Relaxed point defects in LiAl3Ga2O8 (P4332)

Each is one defect in a periodic cell, named by the atoms that it adds and removes. Nearby atoms may have rearranged, and its site needn't be the most stable one. Unless it was free, the lattice is the bulk crystal's, which may come from another functional.

One O vacancy (Al24Ga16Li8O63), relaxed in r2SCAN:
111
Lattice="-8.0145 -8.0145 0 0 8.0145 8.0145 -8.0145 0 -8.0145" pbc="T T T"
Ga -12.046 -4.013 -7.987
Ga -10.022 -1.991 -6.025
Ga -14.238 -6.168 -5.848
Al -9.003 1.016 -5.072
Al -11.008 -4.974 -5.012
O -11.113 -3.111 -5.044
Al -13.027 -2.991 -4.974
Li -7.003 -1.087 -5.007
O -12.925 -4.905 -4.897
O -9.007 -0.869 -4.915
Ga -7.994 3.993 -4
O -8.848 0.927 -3.153
O -11.133 -5.048 -3.103
O -13.062 -3.103 -3.115
Al -8.998 -1.036 -3.059
Al -12.981 -5.002 -2.988
Li -11.014 -3.005 -3.013
O -7.093 -0.864 -2.995
O -5.14 1.098 -3.042
O -8.962 -2.876 -2.916
O -10.886 -0.938 -2.905
Al -6.959 0.963 -2.886
O -6.915 2.885 -2.9
Ga -10.003 -6.021 -2.016
Ga -14.035 -2.008 -1.995
Ga -6.008 -2.019 -1.997
Ga -10 2 -2.019
O -8.908 -4.888 -1.051
O -9.1 -1.087 -1.12
O -7.049 1.118 -1.059
O -5.112 3.045 -1.123
Al -9.043 -3.039 -1.011
O -10.895 -2.89 -0.977
Al -11.052 -0.992 -1.047
Al -3.045 -1.008 -1.041
Li -13.035 1.015 -0.972
Li -4.985 1.014 -0.981
O -8.903 3.117 -1.042
Al -9.06 4.968 -1
Al -7.002 -5.052 -0.944
O -7.109 -3.096 -0.915
O -12.902 -1.036 -0.906
O -4.895 -1.034 -0.898
O -10.97 0.903 -0.895
O -2.968 0.895 -0.89
Al -7.004 2.981 -0.947
O -7.112 4.909 -0.902
Ga -12.025 -3.987 -0.002
Ga -8.037 -0.023 0.026
O -6.967 -4.897 0.882
O -8.9 -2.958 0.886
O -11.117 -0.901 0.894
O -3.103 -0.899 0.903
O -6.971 3.114 0.893
O -8.896 5.048 0.898
Li -8.994 -5.002 0.984
Al -7.045 -3.032 1.045
O -6.896 -1.115 0.972
Al -5.049 -0.971 1.007
Al -13.06 -0.942 0.997
O -12.933 0.892 1.05
O -4.903 0.884 1.044
Al -11.054 1.05 0.971
Al -3.012 1.042 0.954
Li -9.027 3.003 1.009
Al -7.046 5.008 1.038
O -6.898 6.903 0.966
O -5.106 -2.899 1.103
O -9.134 0.964 1.124
O -1.109 0.965 1.106
O -11.044 2.894 1.107
O -3.043 2.892 1.098
O -5.105 5.112 1.096
Ga -10.025 -1.989 1.986
Ga -6.001 2.011 2.017
O -6.914 -3.036 2.897
O -4.97 -1.125 2.903
O -10.924 1.099 2.912
O -2.902 1.101 2.9
O -6.905 4.963 2.89
O -4.978 6.892 2.902
Li -7.014 -1.011 3.007
Al -8.988 1.003 2.97
O -9.142 2.898 3.048
O -1.109 2.894 3.035
Al -2.968 3.048 2.994
O -3.104 4.893 2.961
Al -5 5.043 3.035
O -9.057 -0.899 3.121
O -7.132 1.04 3.108
O -4.903 3.104 3.102
Ga -12.016 0.01 3.99
Ga -4.005 0.007 3.992
Ga -8.004 3.981 4.016
O -8.917 0.897 4.909
O -3.112 2.96 4.893
O -5.041 4.902 4.886
Al -9.018 -1.044 4.968
O -7.121 -0.887 5.047
Al -6.976 0.963 5.008
O -5.124 1.105 4.965
Al -4.969 3.001 5.046
Li -3.004 5.007 5.01
O -6.908 2.902 5.108
O -0.962 5.116 5.113
O -2.906 7.048 5.123
O -7.053 1.114 6.901
O -5.108 3.044 6.887
O -1.103 6.909 6.912
O -2.896 5.106 7.058
Ga -0.002 8.003 7.999
